Relaxed structures from a DFT study of an adlayer of PF3 on Al/Ru-terminated RuAl(110)

They can include metastable forms and reference structures, such as a clean host or a free molecule. Learned potentials proposed many of the starting structures, and made any amorphous part.

A slab (Al32F3PRu32), relaxed in rev-vdW-DF2 with the first 32 atoms held:
68
Lattice="10.3674 0 0 -3.4558 9.7744 0 0 0 22.5" pbc="T T F"
Ru 0.864 1.222 6
Al 3.456 1.222 6
Ru 6.048 1.222 6
Al 8.639 1.222 6
Al 0 3.665 6
Ru 2.592 3.665 6
Al 5.184 3.665 6
Ru 7.776 3.665 6
Ru -0.864 6.109 6
Al 1.728 6.109 6
Ru 4.32 6.109 6
Al 6.912 6.109 6
Al -1.728 8.553 6
Ru 0.864 8.553 6
Al 3.456 8.553 6
Ru 6.048 8.553 6
Al 0 0 8.116
Ru 2.592 0 8.116
Al 5.184 0 8.116
Ru 7.776 0 8.116
Ru -0.864 2.444 8.116
Al 1.728 2.444 8.116
Ru 4.32 2.444 8.116
Al 6.912 2.444 8.116
Al -1.728 4.887 8.116
Ru 0.864 4.887 8.116
Al 3.456 4.887 8.116
Ru 6.048 4.887 8.116
Ru -2.592 7.331 8.116
Al 0 7.331 8.116
Ru 2.592 7.331 8.116
Al 5.184 7.331 8.116
Ru 0.854 1.229 10.221
Al 3.447 1.21 10.223
Ru 6.036 1.232 10.211
Al 8.629 1.206 10.21
Al 0.012 3.68 10.21
Ru 2.606 3.657 10.211
Al 5.193 3.678 10.211
Ru 7.786 3.658 10.211
Ru -0.877 6.116 10.21
Al 1.717 6.094 10.21
Ru 4.31 6.116 10.211
Al 6.904 6.097 10.21
Ru 0.874 8.546 10.22
Ru 6.059 8.542 10.21
Al -1.718 8.566 10.222
Al 3.466 8.568 10.21
Al 5.174 -0.001 12.339
Ru 7.776 0.001 12.313
Al 1.733 2.435 12.339
Al 6.911 2.442 12.341
Ru 4.34 2.47 12.288
Ru 9.492 2.451 12.279
Al -1.723 4.889 12.341
Ru 0.866 4.887 12.313
Al 3.455 4.885 12.341
Ru 6.051 4.89 12.308
Al -0.006 7.337 12.339
Ru 2.603 7.322 12.279
Al 5.185 7.336 12.342
Ru 7.759 7.307 12.289
Al -3.447 9.769 12.339
Ru 2.595 0.003 12.454
P 2.605 0.043 14.642
F 3.534 1.069 15.427
F 1.276 0.355 15.459
F -0.434 8.529 15.479

A slab (Al32F3PRu32), relaxed in rev-vdW-DF2 with the first 32 atoms held:
68
Lattice="10.3674 0 0 -3.4558 9.7744 0 0 0 22.5" pbc="T T F"
Ru 0.864 1.222 6
Al 3.456 1.222 6
Ru 6.048 1.222 6
Al 8.639 1.222 6
Al 0 3.665 6
Ru 2.592 3.665 6
Al 5.184 3.665 6
Ru 7.776 3.665 6
Ru -0.864 6.109 6
Al 1.728 6.109 6
Ru 4.32 6.109 6
Al 6.912 6.109 6
Al -1.728 8.553 6
Ru 0.864 8.553 6
Al 3.456 8.553 6
Ru 6.048 8.553 6
Al 0 0 8.116
Ru 2.592 0 8.116
Al 5.184 0 8.116
Ru 7.776 0 8.116
Ru -0.864 2.444 8.116
Al 1.728 2.444 8.116
Ru 4.32 2.444 8.116
Al 6.912 2.444 8.116
Al -1.728 4.887 8.116
Ru 0.864 4.887 8.116
Al 3.456 4.887 8.116
Ru 6.048 4.887 8.116
Ru -2.592 7.331 8.116
Al 0 7.331 8.116
Ru 2.592 7.331 8.116
Al 5.184 7.331 8.116
Ru 0.853 1.232 10.21
Al 3.446 1.207 10.21
Ru 6.038 1.229 10.22
Al 8.63 1.21 10.222
Al 0.007 3.676 10.21
Ru 2.601 3.659 10.211
Al 5.194 3.68 10.21
Ru 7.788 3.659 10.21
Ru -0.874 6.116 10.211
Al 1.719 6.098 10.211
Ru 4.306 6.117 10.211
Al 6.9 6.096 10.211
Ru 0.875 8.543 10.211
Ru 6.057 8.546 10.22
Al -1.719 8.567 10.21
Al 3.463 8.564 10.223
Ru 2.592 -0.001 12.312
Al 5.193 0 12.338
Al 10.359 0.004 12.339
Al 1.726 2.439 12.341
Al 6.918 2.438 12.338
Ru -0.848 2.468 12.29
Ru 4.308 2.453 12.28
Ru 0.86 4.884 12.307
Al 3.456 4.89 12.341
Ru 6.045 4.888 12.312
Al 8.633 4.885 12.342
Ru -2.58 7.324 12.28
Al 0.001 7.333 12.341
Ru 2.572 7.304 12.289
Al 5.179 7.341 12.339
Ru 4.317 9.772 12.453
P 4.289 9.747 14.641
F 3.547 8.578 15.427
F 7.096 1.172 15.463
F 5.644 9.683 15.473

A slab (Al32F3PRu32), relaxed in rev-vdW-DF2 with the first 32 atoms held:
68
Lattice="10.3674 0 0 -3.4558 9.7744 0 0 0 22.5" pbc="T T F"
Ru 0.864 1.222 6
Al 3.456 1.222 6
Ru 6.048 1.222 6
Al 8.639 1.222 6
Al 0 3.665 6
Ru 2.592 3.665 6
Al 5.184 3.665 6
Ru 7.776 3.665 6
Ru -0.864 6.109 6
Al 1.728 6.109 6
Ru 4.32 6.109 6
Al 6.912 6.109 6
Al -1.728 8.553 6
Ru 0.864 8.553 6
Al 3.456 8.553 6
Ru 6.048 8.553 6
Al 0 0 8.116
Ru 2.592 0 8.116
Al 5.184 0 8.116
Ru 7.776 0 8.116
Ru -0.864 2.444 8.116
Al 1.728 2.444 8.116
Ru 4.32 2.444 8.116
Al 6.912 2.444 8.116
Al -1.728 4.887 8.116
Ru 0.864 4.887 8.116
Al 3.456 4.887 8.116
Ru 6.048 4.887 8.116
Ru -2.592 7.331 8.116
Al 0 7.331 8.116
Ru 2.592 7.331 8.116
Al 5.184 7.331 8.116
Ru 0.852 1.232 10.21
Al 3.446 1.206 10.21
Ru 6.038 1.228 10.22
Al 8.631 1.209 10.223
Al 0.009 3.678 10.211
Ru 2.602 3.659 10.211
Al 5.195 3.68 10.21
Ru 7.789 3.657 10.211
Ru -0.874 6.117 10.21
Al 1.719 6.097 10.21
Ru 4.306 6.116 10.21
Al 6.9 6.094 10.21
Ru 0.875 8.542 10.21
Ru 6.058 8.545 10.221
Al -1.718 8.569 10.21
Al 3.465 8.565 10.222
Ru 2.591 0.001 12.313
Al 10.357 0.003 12.338
Al 1.727 2.441 12.342
Al 6.915 2.435 12.339
Ru -0.845 2.471 12.288
Ru 4.308 2.451 12.28
Ru 0.865 4.89 12.308
Al 3.46 4.889 12.342
Ru 6.048 4.888 12.313
Al 8.637 4.886 12.341
Ru -2.58 7.322 12.278
Al 0.001 7.336 12.341
Ru 2.575 7.307 12.289
Al 5.176 7.337 12.338
Al 1.735 9.772 12.339
Ru 7.775 0.003 12.454
P 7.813 0.009 14.642
F 8.305 1.295 15.439
F 5.245 8.734 15.447
F 3.024 9.557 15.48

A slab (Al32F3PRu32), relaxed in rev-vdW-DF2 with the first 32 atoms held:
68
Lattice="10.3674 0 0 -3.4558 9.7744 0 0 0 22.5" pbc="T T F"
Ru 0.864 1.222 6
Al 3.456 1.222 6
Ru 6.048 1.222 6
Al 8.639 1.222 6
Al 0 3.665 6
Ru 2.592 3.665 6
Al 5.184 3.665 6
Ru 7.776 3.665 6
Ru -0.864 6.109 6
Al 1.728 6.109 6
Ru 4.32 6.109 6
Al 6.912 6.109 6
Al -1.728 8.553 6
Ru 0.864 8.553 6
Al 3.456 8.553 6
Ru 6.048 8.553 6
Al 0 0 8.116
Ru 2.592 0 8.116
Al 5.184 0 8.116
Ru 7.776 0 8.116
Ru -0.864 2.444 8.116
Al 1.728 2.444 8.116
Ru 4.32 2.444 8.116
Al 6.912 2.444 8.116
Al -1.728 4.887 8.116
Ru 0.864 4.887 8.116
Al 3.456 4.887 8.116
Ru 6.048 4.887 8.116
Ru -2.592 7.331 8.116
Al 0 7.331 8.116
Ru 2.592 7.331 8.116
Al 5.184 7.331 8.116
Ru 0.852 1.232 10.211
Al 3.446 1.206 10.21
Ru 6.038 1.229 10.22
Al 8.631 1.21 10.223
Al 0.009 3.678 10.211
Ru 2.602 3.659 10.211
Al 5.195 3.68 10.21
Ru 7.789 3.657 10.211
Ru -0.874 6.117 10.211
Al 1.72 6.097 10.21
Ru 4.306 6.116 10.21
Al 6.9 6.094 10.21
Ru 0.875 8.542 10.21
Ru 6.057 8.546 10.22
Al -1.718 8.568 10.21
Al 3.465 8.566 10.222
Ru 2.591 0.001 12.312
Al 10.357 0.001 12.339
Al 1.727 2.442 12.341
Al 6.916 2.434 12.339
Ru -0.845 2.471 12.288
Ru 4.308 2.451 12.279
Ru 0.866 4.891 12.308
Al 3.461 4.89 12.342
Ru 6.049 4.887 12.312
Al 8.638 4.886 12.341
Ru -2.581 7.322 12.279
Al 0.001 7.336 12.342
Ru 2.575 7.308 12.289
Al 5.177 7.337 12.339
Al 1.735 9.77 12.339
Ru 7.777 0.003 12.454
P 7.8 0.035 14.642
F 8.596 1.169 15.425
F 6.448 0.169 15.47
F 4.931 8.583 15.47

A slab (Al32F3PRu32), relaxed in rev-vdW-DF2 with the first 32 atoms held:
68
Lattice="10.3674 0 0 -3.4558 9.7744 0 0 0 22.5" pbc="T T F"
Ru 0.864 1.222 6
Al 3.456 1.222 6
Ru 6.048 1.222 6
Al 8.639 1.222 6
Al 0 3.665 6
Ru 2.592 3.665 6
Al 5.184 3.665 6
Ru 7.776 3.665 6
Ru -0.864 6.109 6
Al 1.728 6.109 6
Ru 4.32 6.109 6
Al 6.912 6.109 6
Al -1.728 8.553 6
Ru 0.864 8.553 6
Al 3.456 8.553 6
Ru 6.048 8.553 6
Al 0 0 8.116
Ru 2.592 0 8.116
Al 5.184 0 8.116
Ru 7.776 0 8.116
Ru -0.864 2.444 8.116
Al 1.728 2.444 8.116
Ru 4.32 2.444 8.116
Al 6.912 2.444 8.116
Al -1.728 4.887 8.116
Ru 0.864 4.887 8.116
Al 3.456 4.887 8.116
Ru 6.048 4.887 8.116
Ru -2.592 7.331 8.116
Al 0 7.331 8.116
Ru 2.592 7.331 8.116
Al 5.184 7.331 8.116
Ru 0.874 1.214 10.211
Al 3.467 1.237 10.21
Ru 6.061 1.215 10.21
Al 8.648 1.234 10.21
Al -0.009 3.653 10.211
Ru 2.578 3.674 10.211
Al 5.172 3.651 10.21
Ru 7.765 3.673 10.211
Ru -0.852 6.099 10.211
Al 1.736 6.121 10.223
Ru 4.33 6.102 10.22
Al 6.922 6.125 10.21
Al -1.738 8.537 10.21
Al 3.446 8.539 10.222
Ru 0.854 8.56 10.221
Ru 6.036 8.563 10.21
Ru 2.58 0.009 12.279
Ru 7.792 0.023 12.288
Al 1.73 2.445 12.341
Ru 4.318 2.444 12.313
Al 6.907 2.441 12.342
Ru 9.501 2.44 12.308
Al -1.728 4.889 12.341
Ru 0.844 4.86 12.288
Al 3.451 4.896 12.339
Ru 6.059 4.88 12.279
Ru -2.591 7.33 12.313
Al 0.011 7.329 12.339
Al 5.177 7.335 12.339
Al 1.734 9.769 12.339
Al 6.911 9.769 12.341
Ru 2.59 7.327 12.454
P 2.562 7.3 14.642
F 1.825 6.128 15.425
F 3.917 7.241 15.475
F 1.909 8.496 15.465

A slab (Al32F6P2Ru32), relaxed in rev-vdW-DF2 with the first 32 atoms held:
72
Lattice="10.3674 0 0 -3.4558 9.7744 0 0 0 22.5" pbc="T T F"
Ru 0.864 1.222 6
Al 3.456 1.222 6
Ru 6.048 1.222 6
Al 8.639 1.222 6
Al 0 3.665 6
Ru 2.592 3.665 6
Al 5.184 3.665 6
Ru 7.776 3.665 6
Ru -0.864 6.109 6
Al 1.728 6.109 6
Ru 4.32 6.109 6
Al 6.912 6.109 6
Al -1.728 8.553 6
Ru 0.864 8.553 6
Al 3.456 8.553 6
Ru 6.048 8.553 6
Al 0 0 8.116
Ru 2.592 0 8.116
Al 5.184 0 8.116
Ru 7.776 0 8.116
Ru -0.864 2.444 8.116
Al 1.728 2.444 8.116
Ru 4.32 2.444 8.116
Al 6.912 2.444 8.116
Al -1.728 4.887 8.116
Ru 0.864 4.887 8.116
Al 3.456 4.887 8.116
Ru 6.048 4.887 8.116
Ru -2.592 7.331 8.116
Al 0 7.331 8.116
Ru 2.592 7.331 8.116
Al 5.184 7.331 8.116
Ru 0.864 1.222 10.223
Al 3.459 1.221 10.224
Ru 6.047 1.222 10.208
Al 8.636 1.223 10.224
Al -0.003 3.666 10.223
Ru 2.59 3.662 10.215
Al 5.177 3.66 10.208
Ru 7.768 3.671 10.216
Ru -0.864 6.109 10.206
Al 1.725 6.101 10.205
Ru 4.32 6.109 10.211
Al 6.914 6.117 10.205
Ru 0.871 8.547 10.216
Al -1.725 8.552 10.223
Al 3.462 8.558 10.208
Ru 6.05 8.556 10.215
Al 5.181 0.002 12.333
Al 6.914 2.442 12.333
Ru 4.334 2.467 12.3
Al -1.719 4.889 12.331
Ru 0.882 4.906 12.298
Al 3.451 4.877 12.348
Ru 6.035 4.902 12.275
Al -0.01 7.329 12.332
Ru 2.603 7.317 12.275
Al 5.187 7.342 12.348
Ru 7.757 7.312 12.298
Ru 4.305 9.752 12.3
Al 0.019 0.028 12.357
Al 1.709 2.416 12.356
Ru 9.483 2.454 12.432
Ru -0.844 9.764 12.432
P 9.438 2.464 14.619
P -0.804 9.762 14.621
F 8.916 1.2 15.426
F 3.179 1.251 15.424
F 8.557 3.539 15.393
F 0.07 8.683 15.398
F 0.399 2.692 15.46
F -2.134 9.543 15.461

A slab (Al32F6P2Ru32), relaxed in rev-vdW-DF2 with the first 32 atoms held:
72
Lattice="10.3674 0 0 -3.4558 9.7744 0 0 0 22.5" pbc="T T F"
Ru 0.864 1.222 6
Al 3.456 1.222 6
Ru 6.048 1.222 6
Al 8.639 1.222 6
Al 0 3.665 6
Ru 2.592 3.665 6
Al 5.184 3.665 6
Ru 7.776 3.665 6
Ru -0.864 6.109 6
Al 1.728 6.109 6
Ru 4.32 6.109 6
Al 6.912 6.109 6
Al -1.728 8.553 6
Ru 0.864 8.553 6
Al 3.456 8.553 6
Ru 6.048 8.553 6
Al 0 0 8.116
Ru 2.592 0 8.116
Al 5.184 0 8.116
Ru 7.776 0 8.116
Ru -0.864 2.444 8.116
Al 1.728 2.444 8.116
Ru 4.32 2.444 8.116
Al 6.912 2.444 8.116
Al -1.728 4.887 8.116
Ru 0.864 4.887 8.116
Al 3.456 4.887 8.116
Ru 6.048 4.887 8.116
Ru -2.592 7.331 8.116
Al 0 7.331 8.116
Ru 2.592 7.331 8.116
Al 5.184 7.331 8.116
Ru 0.881 1.211 10.221
Al 3.47 1.245 10.209
Ru 6.066 1.206 10.211
Al 8.657 1.242 10.219
Al -0.016 3.646 10.218
Al 5.17 3.642 10.206
Ru 2.574 3.681 10.212
Ru 7.758 3.675 10.22
Ru -0.847 6.098 10.221
Al 1.742 6.132 10.209
Ru 4.338 6.094 10.211
Al 6.929 6.129 10.219
Al -1.744 8.533 10.219
Al 3.442 8.53 10.206
Ru 0.846 8.568 10.212
Ru 6.03 8.562 10.22
Ru 2.619 0.015 12.269
Al 5.183 0.004 12.345
Al 1.717 2.44 12.343
Ru 4.322 2.449 12.311
Al 6.924 2.443 12.343
Ru 0.891 4.903 12.269
Al 3.455 4.891 12.345
Ru 6.021 4.872 12.269
Al 8.637 4.884 12.339
Al -0.012 7.327 12.343
Ru 2.594 7.336 12.311
Al 5.196 7.33 12.343
Ru 4.293 9.76 12.269
Al 6.91 9.771 12.34
Ru -0.86 2.447 12.456
Ru -2.589 7.334 12.456
P -0.845 2.47 14.645
P -2.575 7.351 14.645
F 0.033 3.536 15.431
F -1.687 8.404 15.435
F -0.354 1.195 15.46
F 8.18 2.697 15.464
F -2.099 6.068 15.457
F 6.452 7.589 15.464

A slab (Al32F6P2Ru32), relaxed in rev-vdW-DF2 with the first 32 atoms held:
72
Lattice="10.3674 0 0 -3.4558 9.7744 0 0 0 22.5" pbc="T T F"
Ru 0.864 1.222 6
Al 3.456 1.222 6
Ru 6.048 1.222 6
Al 8.639 1.222 6
Al 0 3.665 6
Ru 2.592 3.665 6
Al 5.184 3.665 6
Ru 7.776 3.665 6
Ru -0.864 6.109 6
Al 1.728 6.109 6
Ru 4.32 6.109 6
Al 6.912 6.109 6
Al -1.728 8.553 6
Ru 0.864 8.553 6
Al 3.456 8.553 6
Ru 6.048 8.553 6
Al 0 0 8.116
Ru 2.592 0 8.116
Al 5.184 0 8.116
Ru 7.776 0 8.116
Ru -0.864 2.444 8.116
Al 1.728 2.444 8.116
Ru 4.32 2.444 8.116
Al 6.912 2.444 8.116
Al -1.728 4.887 8.116
Ru 0.864 4.887 8.116
Al 3.456 4.887 8.116
Ru 6.048 4.887 8.116
Ru -2.592 7.331 8.116
Al 0 7.331 8.116
Ru 2.592 7.331 8.116
Al 5.184 7.331 8.116
Ru 0.864 1.222 10.212
Al 3.459 1.23 10.206
Ru 6.048 1.222 10.205
Al 8.636 1.213 10.206
Al 0.007 3.671 10.207
Ru 2.594 3.669 10.215
Al 5.187 3.664 10.224
Ru 7.783 3.66 10.216
Ru -0.864 6.109 10.208
Al 1.725 6.11 10.224
Ru 4.32 6.109 10.223
Al 6.915 6.107 10.224
Al -1.735 8.547 10.207
Ru 6.045 8.549 10.215
Ru 0.857 8.558 10.216
Al 3.453 8.553 10.224
Ru 2.58 0.013 12.275
Al 5.192 0.002 12.332
Ru 7.793 0.019 12.299
Ru -0.852 2.43 12.275
Ru 4.302 2.425 12.299
Al 6.904 2.441 12.332
Al 1.733 2.453 12.348
Ru 0.849 4.863 12.3
Al 8.636 4.891 12.333
Al 0.004 7.327 12.333
Ru -2.577 7.355 12.3
Al 6.906 9.764 12.348
Al 3.474 4.916 12.357
Ru 6.067 4.875 12.433
Ru 2.573 7.342 12.433
Al 5.166 7.302 12.357
P 6.107 4.862 14.621
P 2.532 7.352 14.621
F 6.976 3.778 15.396
F 2 6.092 15.429
F 6.638 6.121 15.431
F 1.663 8.436 15.398
F 4.775 4.645 15.461
F 3.864 7.567 15.461

A slab (Al32F6P2Ru32), relaxed in rev-vdW-DF2 with the first 32 atoms held:
72
Lattice="10.3674 0 0 -3.4558 9.7744 0 0 0 22.5" pbc="T T F"
Ru 0.864 1.222 6
Al 3.456 1.222 6
Ru 6.048 1.222 6
Al 8.639 1.222 6
Al 0 3.665 6
Ru 2.592 3.665 6
Al 5.184 3.665 6
Ru 7.776 3.665 6
Ru -0.864 6.109 6
Al 1.728 6.109 6
Ru 4.32 6.109 6
Al 6.912 6.109 6
Al -1.728 8.553 6
Ru 0.864 8.553 6
Al 3.456 8.553 6
Ru 6.048 8.553 6
Al 0 0 8.116
Ru 2.592 0 8.116
Al 5.184 0 8.116
Ru 7.776 0 8.116
Ru -0.864 2.444 8.116
Al 1.728 2.444 8.116
Ru 4.32 2.444 8.116
Al 6.912 2.444 8.116
Al -1.728 4.887 8.116
Ru 0.864 4.887 8.116
Al 3.456 4.887 8.116
Ru 6.048 4.887 8.116
Ru -2.592 7.331 8.116
Al 0 7.331 8.116
Ru 2.592 7.331 8.116
Al 5.184 7.331 8.116
Ru 0.846 1.232 10.22
Al 3.439 1.203 10.218
Ru 6.029 1.237 10.212
Al 8.624 1.199 10.206
Al 0.017 3.686 10.219
Ru 2.609 3.655 10.221
Al 5.198 3.689 10.209
Ru 7.793 3.651 10.211
Ru -0.881 6.118 10.22
Al 1.712 6.09 10.219
Ru 4.301 6.125 10.212
Al 6.897 6.087 10.207
Ru 0.88 8.543 10.221
Ru 6.065 8.538 10.211
Al -1.711 8.573 10.219
Al 3.469 8.576 10.209
Al 0.013 -0.001 12.343
Ru 7.778 0.006 12.311
Al 1.725 2.442 12.339
Al 6.91 2.448 12.344
Ru 9.476 2.429 12.269
Ru 4.346 2.459 12.269
Al -1.716 4.887 12.345
Al 3.444 4.885 12.342
Ru 6.049 4.893 12.311
Al -0.004 7.329 12.34
Ru 2.618 7.347 12.27
Al 5.181 7.335 12.345
Ru 7.747 7.316 12.27
Al 1.716 9.771 12.344
Ru 2.595 0.004 12.456
Ru 0.867 4.892 12.456
P 2.594 0.028 14.645
P 0.904 4.909 14.645
F 3.564 1.002 15.44
F 1.514 3.68 15.45
F 1.695 6.044 15.425
F 1.273 0.387 15.453
F -0.444 5.016 15.48
F -0.508 8.485 15.463

A slab (Al32F9P3Ru32), relaxed in rev-vdW-DF2 with the first 32 atoms held:
76
Lattice="10.3674 0 0 -3.4558 9.7744 0 0 0 22.5" pbc="T T F"
Ru 0.864 1.222 6
Al 3.456 1.222 6
Ru 6.048 1.222 6
Al 8.639 1.222 6
Al 0 3.665 6
Ru 2.592 3.665 6
Al 5.184 3.665 6
Ru 7.776 3.665 6
Ru -0.864 6.109 6
Al 1.728 6.109 6
Ru 4.32 6.109 6
Al 6.912 6.109 6
Al -1.728 8.553 6
Ru 0.864 8.553 6
Al 3.456 8.553 6
Ru 6.048 8.553 6
Al 0 0 8.116
Ru 2.592 0 8.116
Al 5.184 0 8.116
Ru 7.776 0 8.116
Ru -0.864 2.444 8.116
Al 1.728 2.444 8.116
Ru 4.32 2.444 8.116
Al 6.912 2.444 8.116
Al -1.728 4.887 8.116
Ru 0.864 4.887 8.116
Al 3.456 4.887 8.116
Ru 6.048 4.887 8.116
Ru -2.592 7.331 8.116
Al 0 7.331 8.116
Ru 2.592 7.331 8.116
Al 5.184 7.331 8.116
Ru 0.873 1.211 10.226
Al 3.466 1.228 10.213
Ru 6.056 1.217 10.205
Al 8.645 1.236 10.207
Al -0.009 3.657 10.228
Ru 2.584 3.665 10.213
Al 5.174 3.65 10.215
Ru 7.761 3.678 10.216
Ru -0.857 6.113 10.22
Al 1.734 6.111 10.192
Ru 4.329 6.097 10.207
Al 6.917 6.125 10.207
Ru 0.856 8.549 10.218
Al 3.453 8.544 10.214
Ru 6.047 8.567 10.228
Al -1.734 8.546 10.256
Ru 7.782 0.014 12.277
Al 1.68 2.443 12.343
Ru 4.325 2.441 12.298
Al 6.9 2.461 12.333
Al -1.688 4.871 12.322
Ru 0.907 4.931 12.281
Al 3.477 4.859 12.34
Ru 6.032 4.893 12.267
Ru 2.572 7.285 12.284
Al 5.148 7.361 12.322
Al 1.769 9.748 12.314
Ru 2.666 0.06 12.434
Ru 9.473 2.426 12.438
Al -0.067 7.363 12.359
Al -3.383 9.768 12.381
Ru 7.708 7.257 12.455
P 2.941 0.28 14.596
P 9.476 2.441 14.629
P 7.415 6.951 14.606
F 6.655 5.635 15.104
F 3.552 1.634 15.184
F 9.137 1.128 15.45
F 0.421 2.842 15.43
F 8.49 3.404 15.417
F 0.455 9.076 15.388
F 6.559 7.965 15.472
F 1.724 0.183 15.605
F -1.722 6.835 15.598

A slab (Al32F9P3Ru32), relaxed in rev-vdW-DF2 with the first 32 atoms held:
76
Lattice="10.3674 0 0 -3.4558 9.7744 0 0 0 22.5" pbc="T T F"
Ru 0.864 1.222 6
Al 3.456 1.222 6
Ru 6.048 1.222 6
Al 8.639 1.222 6
Al 0 3.665 6
Ru 2.592 3.665 6
Al 5.184 3.665 6
Ru 7.776 3.665 6
Ru -0.864 6.109 6
Al 1.728 6.109 6
Ru 4.32 6.109 6
Al 6.912 6.109 6
Al -1.728 8.553 6
Ru 0.864 8.553 6
Al 3.456 8.553 6
Ru 6.048 8.553 6
Al 0 0 8.116
Ru 2.592 0 8.116
Al 5.184 0 8.116
Ru 7.776 0 8.116
Ru -0.864 2.444 8.116
Al 1.728 2.444 8.116
Ru 4.32 2.444 8.116
Al 6.912 2.444 8.116
Al -1.728 4.887 8.116
Ru 0.864 4.887 8.116
Al 3.456 4.887 8.116
Ru 6.048 4.887 8.116
Ru -2.592 7.331 8.116
Al 0 7.331 8.116
Ru 2.592 7.331 8.116
Al 5.184 7.331 8.116
Ru 0.869 1.218 10.218
Al 3.464 1.234 10.225
Ru 6.059 1.205 10.21
Al 8.644 1.24 10.223
Al 5.161 3.633 10.2
Al -0.016 3.657 10.224
Ru 2.572 3.67 10.21
Ru 7.751 3.683 10.217
Ru -0.845 6.105 10.214
Al 1.744 6.119 10.223
Ru 4.345 6.092 10.218
Al 6.935 6.142 10.202
Al -1.737 8.54 10.229
Al 3.453 8.535 10.224
Ru 0.859 8.556 10.218
Ru 6.037 8.569 10.214
Ru 6.046 4.886 12.235
Ru 7.782 0.002 12.276
Al 6.905 2.429 12.335
Ru 4.33 2.458 12.309
Al -1.716 4.889 12.341
Ru 0.864 4.894 12.276
Al 3.443 4.875 12.336
Al 5.183 7.343 12.343
Ru 7.761 7.309 12.314
Al 0.022 0.027 12.359
Ru 2.6 0.011 12.416
Al 1.696 2.433 12.352
Ru 9.476 2.457 12.441
Ru 2.615 7.309 12.441
Al 0.02 7.36 12.357
Al 1.729 9.74 12.351
P 2.652 0.075 14.604
P 9.375 2.494 14.63
P 2.669 7.228 14.63
F 4.04 0.017 15.376
F 2.089 1.339 15.385
F 8.045 2.982 15.356
F 3.544 6.118 15.363
F 9.548 1.158 15.469
F 0.005 3.394 15.47
F 1.342 6.975 15.463
F 3.206 8.459 15.472
F -1.547 8.747 15.465

A slab (Al32F9P3Ru32), relaxed in rev-vdW-DF2 with the first 32 atoms held:
76
Lattice="10.3674 0 0 -3.4558 9.7744 0 0 0 22.5" pbc="T T F"
Ru 0.864 1.222 6
Al 3.456 1.222 6
Ru 6.048 1.222 6
Al 8.639 1.222 6
Al 0 3.665 6
Ru 2.592 3.665 6
Al 5.184 3.665 6
Ru 7.776 3.665 6
Ru -0.864 6.109 6
Al 1.728 6.109 6
Ru 4.32 6.109 6
Al 6.912 6.109 6
Al -1.728 8.553 6
Ru 0.864 8.553 6
Al 3.456 8.553 6
Ru 6.048 8.553 6
Al 0 0 8.116
Ru 2.592 0 8.116
Al 5.184 0 8.116
Ru 7.776 0 8.116
Ru -0.864 2.444 8.116
Al 1.728 2.444 8.116
Ru 4.32 2.444 8.116
Al 6.912 2.444 8.116
Al -1.728 4.887 8.116
Ru 0.864 4.887 8.116
Al 3.456 4.887 8.116
Ru 6.048 4.887 8.116
Ru -2.592 7.331 8.116
Al 0 7.331 8.116
Ru 2.592 7.331 8.116
Al 5.184 7.331 8.116
Ru 0.869 1.218 10.218
Al 3.464 1.234 10.225
Ru 6.059 1.204 10.21
Al 8.644 1.241 10.223
Al 5.16 3.632 10.199
Al -0.017 3.656 10.224
Ru 2.571 3.671 10.21
Ru 7.749 3.684 10.218
Ru -0.844 6.104 10.214
Al 1.744 6.12 10.223
Ru 4.346 6.091 10.218
Al 6.936 6.143 10.201
Al -1.737 8.54 10.229
Al 3.452 8.534 10.224
Ru 0.858 8.556 10.218
Ru 6.036 8.57 10.214
Ru 6.046 4.886 12.233
Ru 7.782 0.002 12.275
Al 6.905 2.428 12.336
Ru 4.33 2.459 12.31
Al -1.715 4.889 12.342
Ru 0.864 4.894 12.275
Al 3.443 4.876 12.336
Al 5.181 7.344 12.342
Ru 7.76 7.309 12.314
Al 0.022 0.027 12.359
Ru 2.6 0.013 12.417
Al 1.695 2.434 12.351
Ru 9.476 2.457 12.443
Ru 2.614 7.31 12.443
Al 0.018 7.361 12.36
Al 1.729 9.74 12.351
P 2.651 0.087 14.605
P 9.373 2.49 14.632
P 2.684 7.225 14.631
F 4.036 0 15.38
F 2.118 1.369 15.378
F 8.033 2.952 15.357
F 3.572 6.12 15.355
F 9.571 1.157 15.47
F -0.014 3.408 15.473
F 1.364 6.961 15.472
F 3.218 8.458 15.471
F -1.574 8.782 15.472
